Relaxed structures from a DFT study of these cases:
- MoCl5 adsorbed on a full inhibitor layer of pyrrole (bound by pyrrole → C4H4N* + ½ H2; 3.9 per nm²) on bare TiN(100)
- MoCl5 adsorbed on a full inhibitor layer of pyrrole (bound by pyrrole → C4H4N* + ½ H2; 3.9 per nm²), less one molecule per cell, on bare TiN(100)
- the reaction MoCl5 → MoCl4* + Cl* at a full inhibitor layer of pyrrole (bound by pyrrole → C4H4N* + ½ H2; 3.9 per nm²), less one molecule per cell, on bare TiN(100)

They can include metastable forms and reference structures, such as a clean host or a free molecule. Learned potentials proposed many of the starting structures, and made any amorphous part.

A slab (C28Cl5H28MoN87Ti80, net moment 2.2 μB), relaxed in r2SCAN+rVV10 with the first 80 atoms held:
229
Lattice="13.3585 0 0 0 13.3585 0 0 0 27.5" pbc="T T F"
N 0 0 6
N 6.679 0 6
Ti 4.676 0.668 6
Ti 11.355 0.668 6
N 2.672 1.336 6
N 9.351 1.336 6
Ti 0.668 2.004 6
Ti 7.347 2.004 6
N 5.343 2.672 6
N 12.023 2.672 6
Ti 3.34 3.34 6
Ti 10.019 3.34 6
N 1.336 4.008 6
N 8.015 4.008 6
Ti 6.011 4.676 6
Ti 12.691 4.676 6
N 4.008 5.343 6
N 10.687 5.343 6
Ti 2.004 6.011 6
Ti 8.683 6.011 6
N 0 6.679 6
N 6.679 6.679 6
Ti 4.676 7.347 6
Ti 11.355 7.347 6
N 2.672 8.015 6
N 9.351 8.015 6
Ti 0.668 8.683 6
Ti 7.347 8.683 6
N 5.343 9.351 6
N 12.023 9.351 6
Ti 3.34 10.019 6
Ti 10.019 10.019 6
N 1.336 10.687 6
N 8.015 10.687 6
Ti 6.011 11.355 6
Ti 12.691 11.355 6
N 4.008 12.023 6
N 10.687 12.023 6
Ti 2.004 12.691 6
Ti 8.683 12.691 6
Ti 0 0 8.112
Ti 6.679 0 8.112
N 4.676 0.668 8.112
N 11.355 0.668 8.112
Ti 2.672 1.336 8.112
Ti 9.351 1.336 8.112
N 0.668 2.004 8.112
N 7.347 2.004 8.112
Ti 5.343 2.672 8.112
Ti 12.023 2.672 8.112
N 3.34 3.34 8.112
N 10.019 3.34 8.112
Ti 1.336 4.008 8.112
Ti 8.015 4.008 8.112
N 6.011 4.676 8.112
N 12.691 4.676 8.112
Ti 4.008 5.343 8.112
Ti 10.687 5.343 8.112
N 2.004 6.011 8.112
N 8.683 6.011 8.112
Ti 0 6.679 8.112
Ti 6.679 6.679 8.112
N 4.676 7.347 8.112
N 11.355 7.347 8.112
Ti 2.672 8.015 8.112
Ti 9.351 8.015 8.112
N 0.668 8.683 8.112
N 7.347 8.683 8.112
Ti 5.343 9.351 8.112
Ti 12.023 9.351 8.112
N 3.34 10.019 8.112
N 10.019 10.019 8.112
Ti 1.336 10.687 8.112
Ti 8.015 10.687 8.112
N 6.011 11.355 8.112
N 12.691 11.355 8.112
Ti 4.008 12.023 8.112
Ti 10.687 12.023 8.112
N 2.004 12.691 8.112
N 8.683 12.691 8.112
Ti 4.67 0.702 10.242
Ti 11.348 0.668 10.233
Ti 0.681 2.007 10.212
Ti 7.351 1.997 10.232
N 12.021 2.677 10.241
Ti 3.344 3.328 10.228
Ti 9.998 3.312 10.23
N 8.012 4.007 10.244
Ti 6.003 4.634 10.238
Ti 12.683 4.693 10.222
N 10.681 5.338 10.248
N 4.014 5.351 10.248
Ti 1.995 6.018 10.201
Ti 8.689 6.027 10.204
Ti 4.698 7.387 10.24
Ti 11.369 7.352 10.21
Ti 0.664 8.696 10.232
Ti 7.348 8.698 10.233
N 12.023 9.356 10.245
Ti 3.325 10.02 10.233
Ti 10.011 10 10.223
Ti 6.022 11.308 10.245
Ti 12.72 11.349 10.224
N 10.693 12.015 10.247
Ti 1.981 12.683 10.226
Ti 8.685 12.702 10.229
N 13.352 0.007 10.258
N 2.667 1.332 10.269
N 9.35 1.329 10.254
N 5.342 2.666 10.259
N 1.337 4.019 10.255
N 0.003 6.686 10.251
N 6.679 6.672 10.253
N 2.675 8.017 10.254
N 9.354 8.013 10.26
N 5.343 9.353 10.261
N 1.338 10.686 10.255
N 8.024 10.689 10.268
N 4.011 12.027 10.254
N 6.67 13.346 10.251
N 0.663 2.082 12.235
Ti 12.015 2.672 12.238
Ti 4.017 5.335 12.24
N 2.044 6.02 12.237
N 8.677 5.996 12.242
Ti 3.995 12.013 12.247
Ti 10.686 12.028 12.24
Ti 6.687 13.349 12.246
N 7.346 1.994 12.321
N 10.013 3.335 12.344
N 3.319 3.353 12.349
Ti 1.331 4.05 12.307
Ti 8.011 3.999 12.253
N 12.658 4.677 12.32
Ti 10.661 5.349 12.295
Ti 6.699 6.67 12.265
N 11.37 7.333 12.266
Ti 2.673 8.011 12.268
N 0.672 8.686 12.311
N 7.369 8.668 12.324
Ti 12.012 9.336 12.349
N 3.327 10.019 12.323
N 10.041 10 12.275
N 12.691 11.371 12.35
N 2.004 12.684 12.265
N 8.687 12.681 12.305
Ti 0.006 0.001 12.399
N 4.662 0.65 12.359
N 11.354 0.666 12.356
Ti 2.643 1.366 12.354
N 6.011 4.673 12.373
Ti 13.343 6.666 12.397
N 4.682 7.338 12.363
Ti 9.36 7.988 12.364
Ti 8.059 10.659 12.396
N 6.016 11.356 12.373
Ti 9.344 1.323 12.52
Ti 5.319 2.654 12.49
Ti 5.366 9.357 12.505
Ti 1.31 10.701 12.545
N 0.442 0.565 14.347
N 0.423 6.378 14.408
N 9.211 1.231 14.514
N 5.235 2.555 14.518
N 5.377 9.375 14.516
N 1.326 10.869 14.54
H 2.508 0.017 14.563
H 0.182 4.252 14.585
N 9.409 7.439 14.618
C 1.777 0.812 14.675
C 0.848 5.094 14.714
C 10.263 6.321 14.716
H 11.335 6.467 14.739
Cl 11.951 9.135 14.724
H 3.394 10.348 14.779
Cl 8.581 10.663 14.8
H 5.241 0.439 14.877
H 7.766 2.777 14.878
C 8.14 6.95 14.924
H 4.792 7.349 14.874
H 1.207 8.296 14.934
H 11.977 1.442 15.002
H 5.185 4.642 14.996
C 1.344 7.223 14.968
H 7.308 7.637 15.01
H 5.896 11.397 14.996
H 10.553 12.978 15.011
C 13.059 1.44 15.067
C 9.542 5.201 15.077
H 12.749 11.556 15.14
C 8.184 5.6 15.204
C 2.542 10.826 15.222
C 5.251 1.427 15.313
C 8.488 2.101 15.311
H 9.943 4.225 15.311
C 5.028 8.3 15.319
C 9.92 0.415 15.377
C 5.211 3.631 15.378
C 5.603 10.434 15.377
C 0.41 11.379 15.43
H 7.359 4.988 15.541
C 2.011 5.141 15.476
C 2.327 6.5 15.636
C 1.827 1.797 15.67
C 0.511 2.195 15.918
H 2.536 4.302 15.901
H 2.726 2.114 16.177
H 3.12 6.922 16.227
Mo 9.966 9.016 16.216
C 2.371 11.293 16.508
C 5.249 1.779 16.642
C 8.759 1.865 16.634
H 0.17 2.924 16.637
C 5.04 8.673 16.641
C 1.006 11.637 16.643
C 9.676 0.778 16.678
C 5.217 3.197 16.688
C 5.41 10.042 16.675
Cl 10.819 10.878 17.251
H 3.135 11.346 17.265
Cl 11.207 7.48 17.433
H 5.272 1.1 17.48
H 8.322 2.382 17.473
H 4.836 8.039 17.491
H 0.508 12.026 17.517
H 10.085 0.303 17.554
H 5.2 3.822 17.568
Cl 8.188 8.673 17.61
H 5.552 10.653 17.552

A slab (C28Cl5H28MoN87Ti80, net moment 2.2 μB), relaxed in r2SCAN+rVV10 with the first 80 atoms held:
229
Lattice="13.3585 0 0 0 13.3585 0 0 0 27.5" pbc="T T F"
N 0 0 6
N 6.679 0 6
Ti 4.676 0.668 6
Ti 11.355 0.668 6
N 2.672 1.336 6
N 9.351 1.336 6
Ti 0.668 2.004 6
Ti 7.347 2.004 6
N 5.343 2.672 6
N 12.023 2.672 6
Ti 3.34 3.34 6
Ti 10.019 3.34 6
N 1.336 4.008 6
N 8.015 4.008 6
Ti 6.011 4.676 6
Ti 12.691 4.676 6
N 4.008 5.343 6
N 10.687 5.343 6
Ti 2.004 6.011 6
Ti 8.683 6.011 6
N 0 6.679 6
N 6.679 6.679 6
Ti 4.676 7.347 6
Ti 11.355 7.347 6
N 2.672 8.015 6
N 9.351 8.015 6
Ti 0.668 8.683 6
Ti 7.347 8.683 6
N 5.343 9.351 6
N 12.023 9.351 6
Ti 3.34 10.019 6
Ti 10.019 10.019 6
N 1.336 10.687 6
N 8.015 10.687 6
Ti 6.011 11.355 6
Ti 12.691 11.355 6
N 4.008 12.023 6
N 10.687 12.023 6
Ti 2.004 12.691 6
Ti 8.683 12.691 6
Ti 0 0 8.112
Ti 6.679 0 8.112
N 4.676 0.668 8.112
N 11.355 0.668 8.112
Ti 2.672 1.336 8.112
Ti 9.351 1.336 8.112
N 0.668 2.004 8.112
N 7.347 2.004 8.112
Ti 5.343 2.672 8.112
Ti 12.023 2.672 8.112
N 3.34 3.34 8.112
N 10.019 3.34 8.112
Ti 1.336 4.008 8.112
Ti 8.015 4.008 8.112
N 6.011 4.676 8.112
N 12.691 4.676 8.112
Ti 4.008 5.343 8.112
Ti 10.687 5.343 8.112
N 2.004 6.011 8.112
N 8.683 6.011 8.112
Ti 0 6.679 8.112
Ti 6.679 6.679 8.112
N 4.676 7.347 8.112
N 11.355 7.347 8.112
Ti 2.672 8.015 8.112
Ti 9.351 8.015 8.112
N 0.668 8.683 8.112
N 7.347 8.683 8.112
Ti 5.343 9.351 8.112
Ti 12.023 9.351 8.112
N 3.34 10.019 8.112
N 10.019 10.019 8.112
Ti 1.336 10.687 8.112
Ti 8.015 10.687 8.112
N 6.011 11.355 8.112
N 12.691 11.355 8.112
Ti 4.008 12.023 8.112
Ti 10.687 12.023 8.112
N 2.004 12.691 8.112
N 8.683 12.691 8.112
Ti 4.67 0.702 10.242
Ti 11.349 0.668 10.233
Ti 0.681 2.007 10.211
Ti 7.351 1.998 10.233
N 12.021 2.677 10.241
Ti 3.344 3.328 10.228
Ti 9.998 3.313 10.23
N 8.012 4.007 10.244
Ti 6.002 4.634 10.237
Ti 12.683 4.693 10.222
N 10.681 5.338 10.248
N 4.013 5.351 10.249
Ti 1.995 6.019 10.2
Ti 8.689 6.026 10.203
Ti 4.698 7.387 10.241
Ti 11.369 7.352 10.211
Ti 0.663 8.696 10.232
Ti 7.348 8.697 10.233
N 12.023 9.356 10.245
Ti 3.324 10.02 10.234
Ti 10.01 10 10.222
Ti 6.023 11.308 10.243
Ti 12.72 11.348 10.224
N 10.694 12.015 10.247
Ti 1.981 12.683 10.226
Ti 8.685 12.703 10.229
N 13.352 0.006 10.258
N 2.667 1.332 10.27
N 9.35 1.329 10.254
N 5.342 2.666 10.259
N 1.337 4.018 10.255
N 0.002 6.686 10.25
N 6.679 6.672 10.252
N 2.675 8.016 10.254
N 9.354 8.012 10.261
N 5.343 9.353 10.261
N 1.338 10.686 10.255
N 8.024 10.689 10.268
N 4.011 12.027 10.253
N 6.67 13.346 10.25
N 0.664 2.082 12.236
Ti 12.016 2.673 12.238
Ti 4.017 5.336 12.241
N 2.044 6.02 12.235
N 8.677 5.995 12.239
Ti 3.996 12.014 12.245
Ti 10.685 12.027 12.24
Ti 6.688 13.35 12.246
N 7.347 1.995 12.322
N 10.013 3.335 12.344
N 3.319 3.353 12.35
Ti 1.332 4.049 12.306
Ti 8.01 3.999 12.253
N 12.658 4.676 12.321
Ti 10.66 5.349 12.297
Ti 6.698 6.671 12.263
N 11.37 7.333 12.268
Ti 2.672 8.01 12.269
N 0.671 8.684 12.31
N 7.369 8.669 12.325
Ti 12.011 9.335 12.348
N 3.326 10.019 12.324
N 10.04 10 12.275
N 12.691 11.371 12.349
N 2.005 12.683 12.267
N 8.687 12.683 12.305
Ti 0.006 0.002 12.399
N 4.663 0.65 12.358
N 11.354 0.666 12.357
Ti 2.643 1.365 12.354
N 6.011 4.673 12.373
Ti 13.343 6.665 12.395
N 4.682 7.339 12.367
Ti 9.36 7.988 12.364
Ti 8.058 10.659 12.397
N 6.016 11.357 12.368
Ti 9.346 1.323 12.522
Ti 5.318 2.654 12.49
Ti 5.365 9.358 12.504
Ti 1.311 10.702 12.542
N 0.44 0.568 14.349
N 0.427 6.379 14.407
N 9.221 1.231 14.515
N 5.236 2.551 14.518
N 5.379 9.396 14.514
N 1.309 10.866 14.538
H 2.502 0.01 14.571
H 0.189 4.253 14.583
N 9.403 7.427 14.612
C 1.775 0.807 14.683
C 0.853 5.097 14.712
C 10.263 6.316 14.71
H 11.334 6.468 14.732
Cl 11.945 9.134 14.73
H 3.37 10.324 14.799
Cl 8.578 10.664 14.8
H 5.245 0.434 14.871
H 7.77 2.773 14.879
C 8.137 6.929 14.914
H 4.801 7.37 14.881
H 1.211 8.298 14.927
H 11.978 1.458 14.994
H 5.19 4.637 15.003
C 1.351 7.226 14.96
H 7.302 7.614 15.002
H 5.895 11.421 14.983
H 10.568 12.983 15.013
C 13.06 1.448 15.066
C 9.55 5.19 15.068
H 12.733 11.573 15.116
C 8.19 5.579 15.194
C 2.513 10.798 15.238
C 5.256 1.421 15.31
C 8.493 2.099 15.312
H 9.957 4.216 15.301
C 5.032 8.325 15.323
C 9.93 0.417 15.378
C 5.216 3.625 15.382
C 5.596 10.461 15.368
C 0.386 11.379 15.419
H 7.37 4.961 15.531
C 2.021 5.144 15.467
C 2.338 6.503 15.621
C 1.827 1.793 15.677
C 0.512 2.199 15.919
H 2.549 4.305 15.889
H 2.727 2.104 16.187
H 3.135 6.926 16.207
Mo 9.963 9.01 16.214
C 2.328 11.253 16.526
C 5.26 1.769 16.64
C 8.762 1.86 16.636
H 0.173 2.932 16.636
C 5.034 8.707 16.642
C 0.966 11.615 16.643
C 9.682 0.777 16.679
C 5.228 3.187 16.69
C 5.399 10.078 16.668
Cl 10.797 10.866 17.273
H 3.082 11.288 17.294
Cl 11.215 7.484 17.438
H 5.288 1.088 17.476
H 8.322 2.375 17.475
H 4.827 8.079 17.495
H 5.534 10.696 17.541
H 0.461 12.003 17.514
H 10.091 0.301 17.556
H 5.216 3.809 17.572
Cl 8.174 8.641 17.585

A slab (C24Cl5H24MoN86Ti80, net moment 2.7 μB), relaxed in r2SCAN+rVV10 with the first 80 atoms held:
220
Lattice="13.3585 0 0 0 13.3585 0 0 0 25" pbc="T T F"
N 0 0 6
N 6.679 0 6
Ti 4.676 0.668 6
Ti 11.355 0.668 6
N 2.672 1.336 6
N 9.351 1.336 6
Ti 0.668 2.004 6
Ti 7.347 2.004 6
N 5.343 2.672 6
N 12.023 2.672 6
Ti 3.34 3.34 6
Ti 10.019 3.34 6
N 1.336 4.008 6
N 8.015 4.008 6
Ti 6.011 4.676 6
Ti 12.691 4.676 6
N 4.008 5.343 6
N 10.687 5.343 6
Ti 2.004 6.011 6
Ti 8.683 6.011 6
N 0 6.679 6
N 6.679 6.679 6
Ti 4.676 7.347 6
Ti 11.355 7.347 6
N 2.672 8.015 6
N 9.351 8.015 6
Ti 0.668 8.683 6
Ti 7.347 8.683 6
N 5.343 9.351 6
N 12.023 9.351 6
Ti 3.34 10.019 6
Ti 10.019 10.019 6
N 1.336 10.687 6
N 8.015 10.687 6
Ti 6.011 11.355 6
Ti 12.691 11.355 6
N 4.008 12.023 6
N 10.687 12.023 6
Ti 2.004 12.691 6
Ti 8.683 12.691 6
Ti 0 0 8.112
Ti 6.679 0 8.112
N 4.676 0.668 8.112
N 11.355 0.668 8.112
Ti 2.672 1.336 8.112
Ti 9.351 1.336 8.112
N 0.668 2.004 8.112
N 7.347 2.004 8.112
Ti 5.343 2.672 8.112
Ti 12.023 2.672 8.112
N 3.34 3.34 8.112
N 10.019 3.34 8.112
Ti 1.336 4.008 8.112
Ti 8.015 4.008 8.112
N 6.011 4.676 8.112
N 12.691 4.676 8.112
Ti 4.008 5.343 8.112
Ti 10.687 5.343 8.112
N 2.004 6.011 8.112
N 8.683 6.011 8.112
Ti 0 6.679 8.112
Ti 6.679 6.679 8.112
N 4.676 7.347 8.112
N 11.355 7.347 8.112
Ti 2.672 8.015 8.112
Ti 9.351 8.015 8.112
N 0.668 8.683 8.112
N 7.347 8.683 8.112
Ti 5.343 9.351 8.112
Ti 12.023 9.351 8.112
N 3.34 10.019 8.112
N 10.019 10.019 8.112
Ti 1.336 10.687 8.112
Ti 8.015 10.687 8.112
N 6.011 11.355 8.112
N 12.691 11.355 8.112
Ti 4.008 12.023 8.112
Ti 10.687 12.023 8.112
N 2.004 12.691 8.112
N 8.683 12.691 8.112
Ti 4.665 0.711 10.243
Ti 11.347 0.686 10.232
Ti 7.346 2.002 10.217
Ti 3.341 3.32 10.232
Ti 10.018 3.311 10.24
N 8.017 4.012 10.248
Ti 5.999 4.641 10.23
Ti 12.679 4.674 10.231
Ti 1.999 6.008 10.192
Ti 8.697 6.033 10.21
Ti 11.361 7.337 10.21
Ti 4.693 7.388 10.24
Ti 0.679 8.686 10.22
Ti 7.356 8.681 10.224
N 12.028 9.354 10.238
Ti 3.326 10.023 10.226
Ti 10.009 9.996 10.224
N 8.018 10.693 10.245
Ti 6.003 11.32 10.224
Ti 12.728 11.367 10.221
N 10.691 12.017 10.243
Ti 1.99 12.692 10.239
Ti 8.69 12.72 10.215
N 6.668 13.352 10.241
N 13.351 0.005 10.26
N 2.659 1.334 10.274
N 9.347 1.337 10.252
Ti 0.658 1.993 10.253
N 5.341 2.672 10.256
N 12.021 2.675 10.26
N 1.333 4.005 10.261
N 4.014 5.348 10.251
N 10.682 5.335 10.263
N 0.002 6.677 10.254
N 6.68 6.671 10.251
N 2.68 8.013 10.25
N 9.359 8.013 10.261
N 5.345 9.354 10.258
N 1.342 10.688 10.254
N 4.006 12.034 10.251
Ti 6.681 0.003 12.232
Ti 8.009 4.001 12.244
N 2.054 6.012 12.197
Ti 12.035 9.351 12.23
Ti 8.021 10.672 12.247
Ti 3.998 12.035 12.241
Ti 10.675 12.026 12.229
N 11.324 0.66 12.297
N 0.648 2.017 12.334
N 7.349 2.002 12.292
N 3.334 3.357 12.333
Ti 1.334 4.044 12.311
N 12.668 4.691 12.304
Ti 4.018 5.339 12.252
Ti 10.67 5.358 12.323
N 8.664 5.983 12.253
Ti 6.697 6.689 12.257
N 11.393 7.359 12.292
Ti 2.682 7.997 12.274
N 0.664 8.662 12.289
N 7.379 8.678 12.307
N 3.343 10.023 12.335
N 12.681 11.332 12.308
N 6.014 11.376 12.317
N 2.003 12.683 12.343
N 8.676 12.669 12.32
N 4.672 0.662 12.362
Ti 2.635 1.363 12.38
Ti 12.004 2.664 12.375
N 9.992 3.342 12.351
N 6.014 4.681 12.36
Ti 0.006 6.679 12.396
N 4.687 7.351 12.38
Ti 9.385 8.028 12.431
N 10.027 10.018 12.376
Ti 13.351 13.334 12.374
Ti 9.32 1.313 12.517
Ti 5.337 2.664 12.499
Ti 5.35 9.382 12.466
Ti 1.343 10.671 12.492
N 0.619 6.35 14.388
N 9.522 7.454 14.43
N 9.114 1.099 14.5
N 5.45 2.591 14.504
N 5.613 9.592 14.472
N 1.253 10.437 14.479
H 0.291 4.246 14.585
C 1.02 5.044 14.627
H 11.373 6.366 14.641
C 10.291 6.324 14.71
H 6.697 11.439 14.727
Cl 11.954 2.755 14.819
C 1.636 7.141 14.85
H 12.511 10.029 14.757
H 10.01 12.521 14.818
Cl 13.027 13.048 14.759
H 5.428 0.476 14.876
Cl 2.364 1.596 14.934
H 7.519 7.969 14.929
H 1.539 8.217 14.852
H 8.213 2.969 15.039
H 5.478 4.682 14.97
C 8.292 7.216 14.972
H 4.693 7.769 15.021
H 3.304 10.737 15.057
C 0.139 10.064 15.206
C 6.339 10.528 15.186
C 9.649 0.08 15.265
C 5.505 1.467 15.301
C 2.26 5.021 15.261
C 8.735 2.088 15.382
C 5.491 3.675 15.36
C 9.535 5.41 15.441
C 2.652 6.359 15.403
C 5.247 8.621 15.37
C 2.302 10.497 15.381
H 2.773 4.15 15.637
C 8.253 5.97 15.594
H 9.899 4.479 15.85
H 3.503 6.715 15.957
H 7.423 5.546 16.137
Mo 0.334 1.543 16.19
C 0.468 9.897 16.529
C 6.414 10.152 16.512
C 9.639 0.43 16.594
C 5.57 1.825 16.626
C 5.709 8.931 16.633
C 1.857 10.176 16.64
C 9.044 1.72 16.668
C 5.554 3.243 16.666
H 13.153 9.62 17.324
H 6.907 10.703 17.298
H 9.993 13.184 17.415
H 5.611 1.15 17.466
H 5.581 3.867 17.546
H 5.559 8.352 17.531
H 2.454 10.157 17.537
H 8.834 2.288 17.561
Cl 0.377 3.373 17.596
Cl 0.994 0.058 17.809

A slab (C24Cl5H24MoN86Ti80, net moment 2.7 μB), relaxed in r2SCAN+rVV10 with the first 80 atoms held:
220
Lattice="13.3585 0 0 0 13.3585 0 0 0 25" pbc="T T F"
N 0 0 6
N 6.679 0 6
Ti 4.676 0.668 6
Ti 11.355 0.668 6
N 2.672 1.336 6
N 9.351 1.336 6
Ti 0.668 2.004 6
Ti 7.347 2.004 6
N 5.343 2.672 6
N 12.023 2.672 6
Ti 3.34 3.34 6
Ti 10.019 3.34 6
N 1.336 4.008 6
N 8.015 4.008 6
Ti 6.011 4.676 6
Ti 12.691 4.676 6
N 4.008 5.343 6
N 10.687 5.343 6
Ti 2.004 6.011 6
Ti 8.683 6.011 6
N 0 6.679 6
N 6.679 6.679 6
Ti 4.676 7.347 6
Ti 11.355 7.347 6
N 2.672 8.015 6
N 9.351 8.015 6
Ti 0.668 8.683 6
Ti 7.347 8.683 6
N 5.343 9.351 6
N 12.023 9.351 6
Ti 3.34 10.019 6
Ti 10.019 10.019 6
N 1.336 10.687 6
N 8.015 10.687 6
Ti 6.011 11.355 6
Ti 12.691 11.355 6
N 4.008 12.023 6
N 10.687 12.023 6
Ti 2.004 12.691 6
Ti 8.683 12.691 6
Ti 0 0 8.112
Ti 6.679 0 8.112
N 4.676 0.668 8.112
N 11.355 0.668 8.112
Ti 2.672 1.336 8.112
Ti 9.351 1.336 8.112
N 0.668 2.004 8.112
N 7.347 2.004 8.112
Ti 5.343 2.672 8.112
Ti 12.023 2.672 8.112
N 3.34 3.34 8.112
N 10.019 3.34 8.112
Ti 1.336 4.008 8.112
Ti 8.015 4.008 8.112
N 6.011 4.676 8.112
N 12.691 4.676 8.112
Ti 4.008 5.343 8.112
Ti 10.687 5.343 8.112
N 2.004 6.011 8.112
N 8.683 6.011 8.112
Ti 0 6.679 8.112
Ti 6.679 6.679 8.112
N 4.676 7.347 8.112
N 11.355 7.347 8.112
Ti 2.672 8.015 8.112
Ti 9.351 8.015 8.112
N 0.668 8.683 8.112
N 7.347 8.683 8.112
Ti 5.343 9.351 8.112
Ti 12.023 9.351 8.112
N 3.34 10.019 8.112
N 10.019 10.019 8.112
Ti 1.336 10.687 8.112
Ti 8.015 10.687 8.112
N 6.011 11.355 8.112
N 12.691 11.355 8.112
Ti 4.008 12.023 8.112
Ti 10.687 12.023 8.112
N 2.004 12.691 8.112
N 8.683 12.691 8.112
Ti 4.666 0.711 10.24
Ti 11.346 0.686 10.234
Ti 7.348 2.004 10.218
Ti 3.344 3.323 10.235
Ti 10.019 3.313 10.243
N 8.017 4.012 10.249
Ti 5.998 4.643 10.235
Ti 12.68 4.675 10.235
Ti 2.002 6.013 10.186
Ti 8.696 6.032 10.21
Ti 11.36 7.339 10.214
Ti 4.691 7.384 10.244
N 2.681 8.012 10.249
Ti 0.682 8.687 10.219
Ti 7.354 8.683 10.229
N 12.026 9.355 10.237
Ti 3.329 10.017 10.228
Ti 10.002 9.998 10.225
N 8.017 10.692 10.245
Ti 6.008 11.321 10.217
Ti 12.724 11.369 10.221
N 4.005 12.033 10.248
N 10.69 12.018 10.244
Ti 1.988 12.69 10.237
Ti 8.689 12.715 10.22
N 6.67 13.354 10.238
N 13.35 0.004 10.26
N 2.659 1.335 10.272
N 9.348 1.336 10.252
Ti 0.656 1.987 10.25
N 5.343 2.672 10.256
N 12.022 2.676 10.261
N 1.333 4.004 10.258
N 4.016 5.348 10.255
N 10.684 5.336 10.264
N 0.001 6.679 10.258
N 6.679 6.671 10.254
N 9.357 8.013 10.262
N 5.344 9.352 10.266
N 1.343 10.687 10.253
Ti 6.683 0.005 12.228
Ti 8.011 4.002 12.247
N 2.04 5.999 12.173
N 8.67 5.979 12.242
Ti 12.027 9.354 12.226
Ti 3.996 12.036 12.235
Ti 10.671 12.024 12.231
N 11.326 0.66 12.302
N 0.651 2.014 12.33
N 7.353 2.001 12.292
N 3.336 3.353 12.333
Ti 1.333 4.043 12.291
N 12.677 4.698 12.321
Ti 4.011 5.337 12.267
Ti 10.677 5.36 12.318
Ti 6.695 6.689 12.267
N 11.392 7.363 12.305
Ti 2.69 7.988 12.29
N 0.662 8.672 12.282
N 7.372 8.674 12.307
N 3.35 10.02 12.346
Ti 8.019 10.664 12.269
N 12.677 11.333 12.305
N 6.007 11.385 12.281
N 2.002 12.682 12.342
N 8.674 12.671 12.325
N 4.671 0.659 12.353
Ti 2.634 1.36 12.375
Ti 12.012 2.665 12.374
N 9.996 3.342 12.353
N 6.014 4.679 12.37
Ti 0.017 6.692 12.396
N 4.693 7.356 12.387
Ti 9.378 8.029 12.429
N 10.026 10.016 12.378
Ti 13.35 13.33 12.378
Ti 9.325 1.315 12.522
Ti 5.335 2.66 12.499
Ti 5.344 9.391 12.48
Ti 1.342 10.668 12.481
N 0.745 6.519 14.415
N 9.416 7.447 14.433
H 7.208 11.342 14.405
N 9.146 1.111 14.507
N 5.445 2.524 14.501
N 5.706 9.772 14.479
N 1.26 10.441 14.47
H 0.234 4.473 14.722
C 1.03 5.202 14.691
C 10.243 6.368 14.734
H 11.32 6.473 14.685
C 1.909 7.212 14.67
H 1.906 8.298 14.701
H 5.483 0.398 14.824
Cl 12.009 2.775 14.821
H 12.584 9.776 14.762
H 10.107 12.566 14.838
Cl 13.045 13.032 14.764
Cl 2.373 1.589 14.937
C 8.178 7.113 14.913
H 7.364 7.825 14.866
H 8.19 2.956 15.034
H 5.414 4.599 15.015
C 6.786 10.505 14.953
H 3.262 10.991 15.032
C 2.353 5.047 15.103
C 2.917 6.334 15.086
C 0.195 9.971 15.211
C 9.71 0.113 15.278
C 5.527 1.381 15.272
C 8.743 2.096 15.383
C 5.45 3.585 15.384
C 9.522 5.386 15.407
H 3.907 6.592 15.43
H 4.386 8.417 15.441
C 2.295 10.642 15.365
H 2.818 4.14 15.455
C 8.198 5.855 15.509
C 5.264 9.03 15.543
H 9.927 4.472 15.814
H 7.378 5.363 16.01
Mo 0.35 1.546 16.19
C 7.01 10.218 16.286
C 0.542 9.871 16.535
C 9.696 0.473 16.604
C 5.574 1.709 16.605
C 1.893 10.302 16.633
C 9.066 1.748 16.67
C 5.518 3.125 16.68
C 6.029 9.276 16.667
H 7.764 10.672 16.911
H 13.264 9.537 17.339
H 5.636 1.015 17.428
H 10.076 13.247 17.429
Cl 0.53 3.414 17.545
H 2.491 10.368 17.528
H 8.844 2.316 17.56
H 5.519 3.728 17.575
H 5.882 8.848 17.646
Cl 0.822 0.06 17.868
